Relaxed structures: Fd-3m YRh2(100) on Fm-3m TbTe(100)

5 cells of YRh2(100) on 8 of TbTe(100), with [031] along [001]; the film is strained by +3.9% and +3.9% in the plane and −4.7% along its normal. The learned potential PET-MAD placed the film on the substrate, for up to three pairs of terminations. DFT then relaxed up to 6 Å on each side of the interface, with the rest of the substrate held and the rest of the film rigid, and the same atoms of each slab alone.

The interface (70 Rh, 32 Tb, 32 Te and 35 Y atoms), relaxed in r2SCAN+rVV10:
169
Lattice="8.6907 8.6907 0 -8.6907 8.6907 0 0 0 38.4" pbc="T T F"
Te 0.015 4.304 7.577
Te -4.33 8.649 7.577
Te 0.015 8.649 7.577
Te 4.361 8.649 7.577
Te -4.33 12.995 7.577
Te 0.015 12.995 7.577
Te 4.361 12.995 7.577
Te 0.015 17.34 7.577
Tb -2.158 6.478 8.205
Tb 2.187 6.478 8.205
Tb -6.503 10.823 8.205
Tb -2.158 10.823 8.205
Tb 2.187 10.823 8.205
Tb 6.533 10.823 8.205
Tb -2.158 15.168 8.205
Tb 2.187 15.168 8.205
Tb 0.017 4.301 10.686
Tb -4.329 8.646 10.686
Tb 0.017 8.646 10.686
Tb 4.362 8.646 10.686
Tb -4.329 12.991 10.686
Tb 0.017 12.991 10.686
Tb 4.362 12.991 10.686
Tb 0.017 17.337 10.686
Te -2.155 6.476 11.142
Te 2.191 6.476 11.142
Te -6.5 10.821 11.142
Te -2.155 10.821 11.142
Te 2.191 10.821 11.142
Te 6.536 10.821 11.142
Te -2.155 15.166 11.142
Te 2.191 15.166 11.142
Te -4.291 4.3 13.908
Te -0.02 4.323 13.862
Te 4.368 8.623 13.934
Te -4.395 8.679 13.947
Te 0.038 8.666 13.927
Te -4.323 12.999 13.931
Te -8.621 8.637 13.952
Te 0.027 12.966 13.991
Tb -2.159 6.533 14.185
Tb -2.166 10.797 14.229
Tb 6.556 10.794 14.242
Tb -2.149 15.168 14.184
Tb 2.171 6.44 14.347
Tb 2.233 10.831 14.258
Tb 2.233 15.104 14.337
Tb 2.143 2.226 14.385
Tb 0.25 4.457 16.954
Tb 4.415 12.904 16.997
Tb 3.884 4.455 17.148
Te -2.07 6.376 17.118
Tb -4.241 8.509 17.116
Tb 8.531 8.577 17.136
Te -1.987 2.316 17.22
Te 2.552 10.487 17.16
Te -2.456 11.055 17.22
Te -2.034 14.826 17.152
Te 1.888 7.013 17.347
Tb 0.322 12.703 17.251
Te -6.581 10.663 17.449
Te 2.215 15.082 17.39
Tb 4.729 7.948 18.669
Tb -0.633 9.076 18.669
Rh -0.151 6.189 19.269
Rh 4.179 10.87 19.308
Rh 2.473 5.377 19.353
Rh -2.795 7.289 19.415
Rh 6.743 9.654 19.423
Rh 1.505 11.336 19.396
Rh -1.14 12.154 19.415
Rh -3.508 13.364 19.446
Rh -5.464 8.013 19.453
Rh -8.03 8.891 19.57
Y 0.327 3.1 20.19
Y -3.563 10.298 20.21
Y 3.51 13.797 20.246
Y -1.123 15.262 20.202
Y 1.998 8.371 20.439
Rh 4.202 6.358 21.128
Rh 3.324 3.782 21.201
Rh -1.863 5.411 21.162
Rh -1.048 7.978 21.219
Rh 5.002 8.93 21.229
Rh -0.191 10.512 21.19
Rh 5.854 11.485 21.195
Rh 0.641 13.086 21.176
Rh -7.16 7.16 21.31
Rh -6.21 9.694 21.285
Y 1.082 5.735 22.033
Y 2.888 11.087 22.034
Y -4.062 7.59 22.091
Y 8.023 9.288 22.11
Y -2.352 12.786 22.096
Rh 1.532 2.816 22.921
Rh -1.048 3.635 22.915
Rh -3.647 4.559 22.918
Rh 5.91 7.14 22.933
Rh -1.94 9.725 22.942
Rh 2.441 14.035 22.945
Rh 3.271 7.98 22.981
Rh 0.697 8.843 22.987
Rh -4.514 10.646 22.98
Rh -0.191 14.893 22.984
Y 3.719 4.97 23.85
Y -1.469 6.672 23.857
Y -6.703 8.436 23.869
Y 5.442 10.191 23.867
Y 0.263 11.892 23.857
Rh -0.183 1.911 24.751
Rh 0.684 4.518 24.75
Rh -4.53 6.256 24.75
Rh 1.555 7.126 24.751
Rh 7.636 7.994 24.75
Rh -3.659 8.864 24.751
Rh 2.422 9.732 24.75
Rh -2.792 11.47 24.75
Rh 3.293 12.34 24.751
Rh -1.921 14.078 24.751
Y -2.356 4.083 25.642
Y 4.597 7.559 25.642
Y -0.618 9.298 25.642
Y -5.832 11.036 25.642
Y 1.12 14.512 25.642
Rh 2.443 5.381 26.544
Rh -0.197 6.261 26.548
Rh -2.772 7.119 26.544
Rh -5.412 7.999 26.548
Rh -7.986 8.857 26.544
Rh 6.755 9.737 26.548
Rh 4.181 10.595 26.544
Rh 1.541 11.476 26.548
Rh -1.033 12.333 26.544
Rh -3.674 13.214 26.548
Y 0.252 3.216 27.393
Y 1.991 8.43 27.393
Y -3.224 10.168 27.393
Y 3.729 13.645 27.393
Y -1.486 15.383 27.393
Rh -2.786 2.786 28.39
Rh 3.288 3.633 28.386
Rh -1.926 5.371 28.386
Rh 4.167 6.262 28.39
Rh -1.048 8.001 28.39
Rh 5.026 8.848 28.386
Rh -6.262 9.739 28.39
Rh -0.188 10.586 28.386
Rh 0.69 13.215 28.39
Rh 1.55 15.8 28.386
Y 1.123 5.821 29.058
Y -4.091 7.559 29.058
Y 8.076 9.297 29.058
Y 2.861 11.035 29.058
Y -2.353 12.773 29.058
Rh 1.454 2.807 30.07
Rh -0.945 3.612 30.063
Rh -3.761 4.545 30.07
Rh 6.008 7.088 30.063
Rh 3.192 8.022 30.07
Rh 0.794 8.826 30.063
Rh -2.022 9.76 30.07
Rh -4.421 10.564 30.063
Rh 2.532 14.041 30.063
Rh -0.284 14.974 30.07
Y 3.727 4.949 30.804
Y -1.488 6.687 30.804
Y -6.702 8.425 30.804
Y 5.465 10.163 30.804
Y 0.25 11.901 30.804

The strained slab of Fd-3m YRh2(100) alone (70 Rh and 35 Y atoms), relaxed in r2SCAN+rVV10:
105
Lattice="8.6907 8.6907 0 -8.6907 8.6907 0 0 0 25.6" pbc="T T F"
Rh 2.365 5.418 7.176
Rh -0.117 6.233 7.177
Rh -2.85 7.156 7.176
Rh -5.332 7.972 7.177
Rh -8.064 8.893 7.176
Rh 6.836 9.71 7.177
Rh 4.103 10.632 7.176
Rh 1.621 11.448 7.177
Rh -1.111 12.37 7.176
Rh -3.593 13.186 7.177
Y 0.25 3.22 7.73
Y 1.993 8.433 7.73
Y -3.223 10.171 7.73
Y 3.73 13.648 7.73
Y -1.482 15.385 7.73
Rh -2.781 2.802 8.822
Rh 3.287 3.635 8.822
Rh -1.927 5.374 8.822
Rh 4.172 6.279 8.822
Rh -1.043 8.017 8.822
Rh 5.026 8.85 8.822
Rh -6.257 9.755 8.822
Rh -0.189 10.588 8.822
Rh 0.696 13.231 8.822
Rh 1.55 15.802 8.822
Y 1.123 5.826 9.621
Y -4.092 7.564 9.621
Y 8.076 9.302 9.621
Y 2.861 11.04 9.621
Y -2.353 12.778 9.621
Rh 1.497 2.803 10.521
Rh -0.99 3.634 10.519
Rh -3.717 4.541 10.521
Rh 5.964 7.111 10.519
Rh 3.236 8.017 10.521
Rh 0.749 8.849 10.519
Rh -1.979 9.755 10.521
Rh -4.466 10.587 10.519
Rh 2.487 14.063 10.519
Rh -0.24 14.97 10.521
Y 3.73 4.957 11.414
Y -1.484 6.696 11.414
Y -6.699 8.434 11.414
Y 5.468 10.171 11.414
Y 0.254 11.91 11.414
Rh -0.181 1.916 12.357
Rh 0.685 4.523 12.356
Rh -4.529 6.261 12.356
Rh 1.557 7.131 12.357
Rh 7.638 7.999 12.356
Rh -3.658 8.869 12.357
Rh 2.424 9.737 12.356
Rh -2.791 11.475 12.356
Rh 3.295 12.345 12.357
Rh -1.92 14.083 12.357
Y -2.354 4.089 13.248
Y 4.598 7.565 13.248
Y -0.616 9.303 13.248
Y -5.831 11.041 13.248
Y 1.122 14.517 13.248
Rh 2.445 5.386 14.15
Rh -0.196 6.266 14.153
Rh -2.77 7.124 14.15
Rh -5.41 8.005 14.153
Rh -7.984 8.862 14.15
Rh 6.757 9.743 14.153
Rh 4.183 10.6 14.15
Rh 1.542 11.481 14.153
Rh -1.032 12.339 14.15
Rh -3.672 13.219 14.153
Y 0.254 3.221 14.998
Y -4.961 4.959 14.998
Y 1.992 8.436 14.998
Y -3.222 10.174 14.998
Y -1.484 15.388 14.998
Rh -2.785 2.791 15.996
Rh 3.29 3.639 15.992
Rh -1.925 5.377 15.992
Rh 4.168 6.268 15.996
Rh -1.046 8.006 15.996
Rh 5.028 8.853 15.992
Rh -6.261 9.744 15.996
Rh -0.186 10.591 15.992
Rh 0.692 13.22 15.996
Rh 1.552 15.806 15.992
Y 1.125 5.826 16.663
Y -4.09 7.564 16.663
Y 8.077 9.302 16.663
Y 2.863 11.04 16.663
Y -2.352 12.778 16.663
Rh 1.455 2.813 17.675
Rh -0.943 3.617 17.668
Rh -3.759 4.551 17.675
Rh 6.01 7.093 17.668
Rh 3.193 8.027 17.675
Rh 0.795 8.832 17.668
Rh -2.021 9.765 17.675
Rh -4.419 10.57 17.668
Rh 2.533 14.046 17.668
Rh -0.283 14.98 17.675
Y 3.728 4.954 18.41
Y -1.486 6.692 18.41
Y -6.701 8.43 18.41
Y 5.466 10.168 18.41
Y 0.252 11.906 18.41

The interface (70 Rh, 32 Tb, 32 Te and 35 Y atoms), relaxed in r2SCAN+rVV10:
169
Lattice="8.6907 8.6907 0 -8.6907 8.6907 0 0 0 38.4" pbc="T T F"
Te 0.015 4.304 7.345
Te -4.33 8.649 7.345
Te 0.015 8.649 7.345
Te 4.361 8.649 7.345
Te -4.33 12.995 7.345
Te 0.015 12.995 7.345
Te 4.361 12.995 7.345
Te 0.015 17.34 7.345
Tb -2.158 6.478 7.973
Tb 2.187 6.478 7.973
Tb -6.503 10.823 7.973
Tb -2.158 10.823 7.973
Tb 2.187 10.823 7.973
Tb 6.533 10.823 7.973
Tb -2.158 15.168 7.973
Tb 2.187 15.168 7.973
Tb 0.017 4.301 10.454
Tb -4.329 8.646 10.454
Tb 0.017 8.646 10.454
Tb 4.362 8.646 10.454
Tb -4.329 12.991 10.454
Tb 0.017 12.991 10.454
Tb 4.362 12.991 10.454
Tb 0.017 17.337 10.454
Te -2.155 6.476 10.911
Te 2.191 6.476 10.911
Te -6.5 10.821 10.911
Te -2.155 10.821 10.911
Te 2.191 10.821 10.911
Te 6.536 10.821 10.911
Te -2.155 15.166 10.911
Te 2.191 15.166 10.911
Te -4.251 8.666 13.638
Te -0.01 17.336 13.573
Te 4.386 8.589 13.7
Te 0.016 8.669 13.747
Te 0.074 12.978 13.659
Te -4.316 4.321 13.77
Te 0.028 4.26 13.75
Te -4.357 12.995 13.793
Tb -2.134 10.859 13.936
Tb -2.137 6.465 13.968
Tb 2.15 6.484 13.986
Tb -6.477 6.562 14.025
Tb 2.244 10.809 13.972
Tb 6.519 10.805 13.965
Tb -6.503 10.696 14.093
Tb -2.078 15.121 14.059
Tb -8.15 8.251 16.591
Tb -4.572 8.783 16.78
Te 6.735 10.168 16.816
Tb 0.404 13.137 16.781
Te 1.867 6.641 16.947
Te -2.235 10.9 16.918
Tb 4.151 4.392 17.042
Te -2.435 6.468 17.043
Te 2.566 10.774 16.98
Te 1.904 2.335 17.146
Te -1.963 14.972 17.118
Tb 4.564 8.216 18.213
Tb 4.326 12.993 18.236
Tb -0.681 4.017 18.325
Tb 0.118 9.502 18.493
Te 1.951 15.23 18.685
Rh -6.072 9.057 18.918
Rh -0.653 6.973 19.007
Rh 1.208 12.292 19.073
Rh 6.023 10.821 19.209
Rh 4.781 5.565 19.279
Y -1.867 12.38 19.765
Y -0.241 0.39 19.908
Y 1.926 5.727 19.902
Y -3.48 7.398 19.938
Y 3.211 10.61 20.186
Rh 3.04 13.748 20.595
Rh 2.096 2.398 20.666
Rh 3.91 7.749 20.741
Rh -4.132 10.145 20.697
Rh 0.325 14.43 20.7
Rh -0.604 3.284 20.777
Rh -3.121 4.147 20.77
Rh 6.41 6.938 20.803
Rh 1.127 8.427 20.801
Rh -1.404 9.311 20.784
Y -0.928 6.187 21.63
Y 4.221 4.366 21.712
Y -6.241 8.005 21.669
Y 0.547 11.501 21.741
Y 5.918 9.748 21.828
Rh -2.333 11.122 22.445
Rh 0.386 1.531 22.483
Rh 1.24 4.133 22.463
Rh -4.006 5.941 22.483
Rh 2.165 6.738 22.544
Rh -1.446 13.737 22.482
Rh -0.446 16.304 22.482
Rh -3.2 8.543 22.555
Rh 2.871 9.36 22.598
Rh 3.772 12.077 22.554
Y 5.116 7.087 23.442
Y -0.14 8.854 23.443
Y -5.356 10.582 23.431
Y 1.622 14.104 23.389
Y -1.842 3.724 23.48
Rh 2.917 4.978 24.332
Rh 0.345 5.886 24.282
Rh -2.28 6.762 24.298
Rh -4.893 7.624 24.315
Rh -7.492 8.503 24.33
Rh 7.305 9.365 24.304
Rh 2.032 11.133 24.308
Rh -0.603 11.986 24.341
Rh -3.161 12.816 24.306
Rh 4.634 10.284 24.357
Y 0.773 2.848 25.208
Y -4.442 4.587 25.208
Y 2.511 8.063 25.208
Y -2.704 9.801 25.208
Y -0.966 15.015 25.208
Rh -2.271 2.413 26.099
Rh -1.399 5.021 26.099
Rh 4.682 5.889 26.099
Rh -6.614 6.759 26.099
Rh -0.533 7.627 26.099
Rh 5.553 8.497 26.099
Rh -5.747 9.365 26.099
Rh 0.339 10.235 26.099
Rh -4.876 11.973 26.099
Rh 1.206 12.842 26.099
Y -0.171 0.266 27.006
Y 1.567 5.481 27.006
Y -3.648 7.219 27.006
Y 3.305 10.695 27.006
Y -1.91 12.433 27.006
Rh 2.111 2.398 27.942
Rh -0.522 3.273 27.924
Rh -3.103 4.136 27.942
Rh 6.431 6.75 27.924
Rh 3.849 7.612 27.942
Rh 1.216 8.488 27.924
Rh -1.365 9.35 27.942
Rh -3.998 10.226 27.924
Rh 2.954 13.702 27.924
Rh 0.373 14.565 27.942
Y 4.118 4.628 28.728
Y -1.096 6.366 28.728
Y -6.311 8.104 28.728
Y 5.856 9.842 28.728
Y 0.642 11.581 28.728
Rh 0.296 1.506 29.637
Rh 1.195 4.205 29.637
Rh -4.019 5.943 29.637
Rh 2.035 6.72 29.637
Rh -3.18 8.458 29.637
Rh 2.933 9.419 29.637
Rh -2.281 11.157 29.637
Rh 3.773 11.934 29.637
Rh -1.442 13.673 29.637
Rh -0.543 16.372 29.637
Y -1.81 3.706 30.538
Y 5.142 7.182 30.538
Y -0.072 8.92 30.538
Y -5.287 10.658 30.538
Y 1.666 14.135 30.538
Rh 0.024 5.995 31.09
Rh -5.191 7.733 31.09
Rh 6.976 9.471 31.09
Rh 1.762 11.209 31.09
Rh -3.453 12.947 31.09

The strained slab of Fd-3m YRh2(100) alone (70 Rh and 35 Y atoms), relaxed in r2SCAN+rVV10:
105
Lattice="8.6907 8.6907 0 -8.6907 8.6907 0 0 0 25.6" pbc="T T F"
Rh 4.585 5.535 6.908
Rh -0.631 7.265 6.907
Rh -5.846 9.007 6.906
Rh 6.324 10.747 6.907
Rh 1.108 12.493 6.907
Y -0.079 0.283 7.455
Y 1.662 5.498 7.455
Y -3.55 7.244 7.456
Y 3.397 10.708 7.455
Y -1.815 12.448 7.455
Rh 2.121 2.345 8.39
Rh -0.586 3.247 8.398
Rh -3.094 4.082 8.391
Rh 6.366 6.724 8.398
Rh 3.859 7.561 8.39
Rh 1.151 8.461 8.397
Rh -1.354 9.298 8.389
Rh -4.063 10.2 8.397
Rh 2.89 13.675 8.399
Rh 0.383 14.514 8.391
Y 4.206 4.447 9.257
Y -1.009 6.183 9.257
Y -6.225 7.921 9.256
Y 5.942 9.662 9.257
Y 0.729 11.4 9.256
Rh 1.234 4.2 10.044
Rh -3.981 5.939 10.043
Rh 2.97 9.415 10.044
Rh -2.243 11.152 10.044
Rh -0.506 16.368 10.045
Rh 0.361 1.558 10.128
Rh 2.099 6.773 10.128
Rh -3.115 8.511 10.129
Rh 3.837 11.987 10.129
Rh -1.377 13.725 10.128
Y -1.849 3.633 11.003
Y 5.103 7.11 11.003
Y -0.111 8.847 11.002
Y -5.325 10.585 11.002
Y 1.627 14.062 11.003
Rh 2.926 5.014 11.937
Rh 0.345 5.875 11.906
Rh -2.288 6.752 11.937
Rh -4.869 7.612 11.906
Rh -7.501 8.49 11.937
Rh 7.298 9.351 11.907
Rh 4.665 10.229 11.937
Rh 2.083 11.089 11.907
Rh -0.549 11.967 11.937
Rh -3.131 12.827 11.906
Y 0.786 2.836 12.797
Y -4.428 4.574 12.797
Y 2.525 8.051 12.797
Y -2.69 9.789 12.797
Y -0.952 15.003 12.797
Rh -2.257 2.401 13.688
Rh -1.385 5.009 13.689
Rh 4.696 5.877 13.688
Rh -6.6 6.747 13.689
Rh -0.519 7.615 13.688
Rh 5.567 8.485 13.689
Rh -5.733 9.353 13.688
Rh 0.353 10.223 13.689
Rh -4.862 11.961 13.689
Rh 1.22 12.83 13.688
Y -0.158 0.254 14.596
Y 1.581 5.469 14.596
Y -3.634 7.207 14.596
Y 3.319 10.683 14.596
Y -1.896 12.421 14.596
Rh 2.125 2.386 15.532
Rh -0.508 3.261 15.513
Rh -3.089 4.124 15.532
Rh 6.445 6.738 15.513
Rh 3.863 7.6 15.532
Rh 1.23 8.476 15.513
Rh -1.351 9.338 15.532
Rh -3.984 10.214 15.513
Rh 2.968 13.69 15.513
Rh 0.387 14.553 15.532
Y 4.132 4.616 16.317
Y -1.082 6.354 16.317
Y -6.297 8.092 16.317
Y 5.87 9.83 16.317
Y 0.656 11.568 16.317
Rh 0.31 1.493 17.227
Rh 1.209 4.193 17.227
Rh -4.005 5.931 17.227
Rh 2.049 6.708 17.227
Rh -3.166 8.446 17.227
Rh 2.947 9.407 17.227
Rh -2.267 11.145 17.227
Rh 3.787 11.922 17.227
Rh -1.428 13.661 17.227
Rh -0.529 16.36 17.227
Y -1.796 3.694 18.127
Y 5.156 7.17 18.127
Y -0.058 8.908 18.127
Y -5.273 10.646 18.127
Y 1.68 14.123 18.127
Rh 0.038 5.983 18.679
Rh -5.177 7.721 18.679
Rh 6.99 9.459 18.679
Rh 1.776 11.197 18.679
Rh -3.439 12.935 18.679

The interface (70 Rh, 32 Tb, 32 Te and 35 Y atoms), relaxed in r2SCAN+rVV10:
169
Lattice="8.6907 8.6907 0 -8.6907 8.6907 0 0 0 38.4" pbc="T T F"
Te 0.015 4.304 7.526
Te -4.33 8.649 7.526
Te 0.015 8.649 7.526
Te 4.361 8.649 7.526
Te -4.33 12.995 7.526
Te 0.015 12.995 7.526
Te 4.361 12.995 7.526
Te 0.015 17.34 7.526
Tb -2.158 6.478 8.154
Tb 2.187 6.478 8.154
Tb -6.503 10.823 8.154
Tb -2.158 10.823 8.154
Tb 2.187 10.823 8.154
Tb 6.533 10.823 8.154
Tb -2.158 15.168 8.154
Tb 2.187 15.168 8.154
Tb 0.017 4.301 10.635
Tb -4.329 8.646 10.635
Tb 0.017 8.646 10.635
Tb 4.362 8.646 10.635
Tb -4.329 12.991 10.635
Tb 0.017 12.991 10.635
Tb 4.362 12.991 10.635
Tb 0.017 17.337 10.635
Te -2.155 6.476 11.092
Te 2.191 6.476 11.092
Te -6.5 10.821 11.092
Te -2.155 10.821 11.092
Te 2.191 10.821 11.092
Te 6.536 10.821 11.092
Te -2.155 15.166 11.092
Te 2.191 15.166 11.092
Te -0.015 8.672 13.947
Te 4.389 8.713 13.921
Te 0.006 12.952 13.915
Te 4.405 12.967 13.929
Te 0.05 4.374 14.013
Te -4.344 8.6 13.996
Te -4.359 13.02 13.96
Tb -2.156 15.172 14.003
Te 0.057 17.313 13.963
Tb -2.099 2.177 14.055
Tb 2.175 6.557 14.052
Tb -2.173 10.796 14.051
Tb 2.236 15.098 14.058
Tb -6.503 10.825 14.195
Tb 2.191 10.831 14.441
Tb -2.159 6.477 14.562
Te 2.445 7.051 16.948
Te -2.702 10.74 16.949
Te -1.602 2.215 16.961
Tb -3.995 4.163 17.029
Te 1.952 14.566 16.954
Te -2.157 15.149 16.966
Tb -0.252 8.851 17.063
Te -6.51 10.804 17.35
Te 2.241 10.825 17.616
Tb 0.461 4.926 17.749
Te -2.126 6.502 17.688
Tb -4.776 7.995 17.797
Tb 4.064 4.596 17.973
Tb 0.312 16.994 17.97
Tb 4.86 9.114 18.108
Tb -0.432 12.49 18.103
Y 1.654 8.08 19.707
Y 2.797 13.455 19.693
Y -0.549 2.581 19.77
Y -3.64 10.32 19.78
Y -2.127 15.126 19.909
Rh -0.773 5.939 20.039
Rh -3.485 6.898 20.032
Rh 0.881 11.043 20.117
Rh 1.779 4.932 20.229
Rh -6.018 7.95 20.234
Rh 3.602 10.416 20.264
Rh 6.037 9.357 20.444
Rh 4.334 4.357 20.467
Rh -1.543 12.198 20.461
Rh 0.13 17.204 20.472
Y -3.131 3.937 21.257
Y -1.104 8.919 21.258
Y -6.446 10.778 21.335
Y 4.025 7.326 21.559
Y 0.426 14.245 21.555
Rh -0.069 4.258 22.021
Rh -5.152 6.083 22.034
Rh 0.902 6.782 22.034
Rh -4.159 8.605 22.017
Rh 1.854 9.471 22.149
Rh 2.552 12.096 22.119
Rh -0.838 1.626 22.216
Rh -3.393 11.247 22.231
Rh 7.031 7.746 22.274
Rh -2.578 13.819 22.274
Y -2.127 6.431 23.042
Y 3.032 4.666 23.119
Y -7.274 8.207 23.122
Y 4.818 10.024 23.081
Y -0.368 11.534 23.072
Rh 0.925 2.578 23.915
Rh -1.689 3.434 23.931
Rh 0.043 8.569 23.903
Rh -2.553 9.428 23.935
Rh -5.165 10.287 23.917
Rh 4.397 12.98 23.891
Rh 5.288 6.87 24.043
Rh 2.617 7.705 23.954
Rh 1.833 13.85 23.962
Rh -0.84 14.691 24.045
Y 0.484 5.564 24.843
Y -4.73 7.302 24.843
Y 7.437 9.04 24.843
Y 2.222 10.779 24.843
Y -2.992 12.517 24.843
Rh 2.655 3.391 25.734
Rh -2.559 5.129 25.734
Rh 3.527 5.998 25.735
Rh -1.688 7.737 25.735
Rh 4.394 8.605 25.734
Rh -6.902 9.475 25.735
Rh -0.821 10.343 25.734
Rh 5.265 11.213 25.735
Rh 0.051 12.951 25.735
Rh 0.917 15.557 25.734
Y -0.381 2.954 26.665
Y 1.357 8.169 26.665
Y -3.857 9.907 26.665
Y 3.095 13.383 26.665
Y -2.119 15.121 26.665
Rh -0.849 6.006 27.546
Rh -6.063 7.744 27.546
Rh 6.104 9.482 27.546
Rh 0.889 11.22 27.546
Rh -4.325 12.958 27.546
Rh 1.833 5.114 27.556
Rh -3.381 6.852 27.556
Rh 3.571 10.328 27.556
Rh -1.643 12.066 27.556
Rh 0.095 17.281 27.556
Y -2.986 3.824 28.41
Y 3.967 7.3 28.41
Y -1.248 9.039 28.41
Y -6.462 10.777 28.41
Y 0.49 14.253 28.41
Rh -0.828 1.622 29.31
Rh 0.061 4.282 29.302
Rh -5.153 6.02 29.302
Rh 0.91 6.836 29.31
Rh 7.014 7.758 29.302
Rh -4.304 8.574 29.31
Rh 1.799 9.496 29.302
Rh -3.415 11.235 29.302
Rh 2.649 12.05 29.31
Rh -2.566 13.789 29.31
Y 3.1 4.692 30.297
Y -2.114 6.43 30.297
Y -7.329 8.168 30.297
Y 4.838 9.907 30.297
Y -0.376 11.645 30.297
Rh 1.018 2.485 30.895
Rh -1.769 3.42 30.902
Rh -4.197 4.223 30.895
Rh 5.184 6.896 30.902
Rh 2.756 7.7 30.895
Rh -0.031 8.634 30.902
Rh -2.459 9.438 30.895
Rh -5.245 10.373 30.902
Rh 1.707 13.849 30.902
Rh -0.72 14.652 30.895

The strained slab of Fd-3m YRh2(100) alone (70 Rh and 35 Y atoms), relaxed in r2SCAN+rVV10:
105
Lattice="8.6907 8.6907 0 -8.6907 8.6907 0 0 0 25.6" pbc="T T F"
Y -0.054 3.865 7.097
Y -3.606 10.751 7.128
Y 1.38 8.304 7.291
Y 3.227 13.693 7.273
Y -2.089 15.181 7.276
Rh 4.334 4.426 8.048
Rh 1.967 5.239 8.046
Rh -0.922 6.157 8.042
Rh -3.378 6.727 8.066
Rh -6.187 7.64 8.072
Rh 6.006 9.367 8.089
Rh 3.617 10.26 8.076
Rh 0.848 11.191 8.074
Rh -1.508 12.114 8.057
Rh 0.085 17.11 8.067
Y -2.91 3.761 8.991
Y -1.349 9.069 9.014
Y -6.504 10.73 8.967
Y 3.983 7.346 9.074
Y 0.52 14.239 9.06
Rh -0.78 1.682 9.611
Rh -4.307 8.66 9.614
Rh 2.711 12.131 9.681
Rh 0.091 4.325 9.787
Rh 0.929 6.96 9.755
Rh 1.799 9.532 9.827
Rh -3.426 11.284 9.796
Rh -2.509 13.89 9.762
Rh -5.129 6.04 9.876
Rh 7.026 7.766 9.86
Y 3.088 4.667 10.729
Y -2.136 6.407 10.719
Y -7.344 8.149 10.717
Y 4.845 9.911 10.725
Y -0.38 11.627 10.73
Rh 0.931 2.508 11.536
Rh -1.669 3.376 11.549
Rh -5.176 10.329 11.541
Rh 5.264 6.859 11.608
Rh 2.651 7.734 11.605
Rh 0.03 8.619 11.577
Rh -2.575 9.463 11.558
Rh 4.424 12.92 11.566
Rh 1.798 13.788 11.595
Rh -0.805 14.673 11.608
Y 0.491 5.566 12.479
Y -4.723 7.305 12.479
Y 7.444 9.043 12.479
Y 2.229 10.781 12.479
Y -2.985 12.519 12.479
Rh 2.663 3.393 13.37
Rh -2.552 5.131 13.37
Rh 3.534 6.001 13.37
Rh -1.681 7.739 13.37
Rh 4.401 8.607 13.37
Rh -6.895 9.477 13.37
Rh -0.814 10.345 13.37
Rh 5.272 11.215 13.37
Rh 0.058 12.953 13.37
Rh 0.924 15.56 13.37
Y -0.374 2.957 14.301
Y 1.364 8.171 14.301
Y -3.85 9.909 14.301
Y 3.102 13.386 14.301
Y -2.112 15.124 14.301
Rh 1.84 5.116 15.192
Rh -0.842 6.008 15.182
Rh -3.374 6.854 15.192
Rh -6.056 7.746 15.182
Rh -8.589 8.592 15.192
Rh 6.111 9.484 15.182
Rh 3.578 10.331 15.192
Rh 0.896 11.222 15.182
Rh -1.636 12.069 15.192
Rh -4.318 12.96 15.182
Y -2.979 3.826 16.046
Y 3.974 7.303 16.046
Y -1.241 9.041 16.046
Y -6.455 10.779 16.046
Y 0.497 14.255 16.046
Rh -0.821 1.624 16.945
Rh 0.068 4.284 16.938
Rh -5.146 6.022 16.938
Rh 0.917 6.838 16.945
Rh 7.021 7.76 16.938
Rh -4.297 8.576 16.945
Rh 1.806 9.499 16.938
Rh -3.408 11.237 16.938
Rh 2.656 12.053 16.945
Rh -2.559 13.791 16.945
Y 3.107 4.694 17.933
Y -2.107 6.433 17.933
Y -7.322 8.171 17.933
Y 4.845 9.909 17.933
Y -0.369 11.647 17.933
Rh 1.025 2.487 18.53
Rh -1.762 3.422 18.538
Rh -4.19 4.226 18.53
Rh 5.191 6.898 18.538
Rh 2.763 7.702 18.53
Rh -0.024 8.637 18.538
Rh -2.452 9.44 18.53
Rh -5.238 10.375 18.538
Rh 1.714 13.851 18.538
Rh -0.714 14.655 18.53
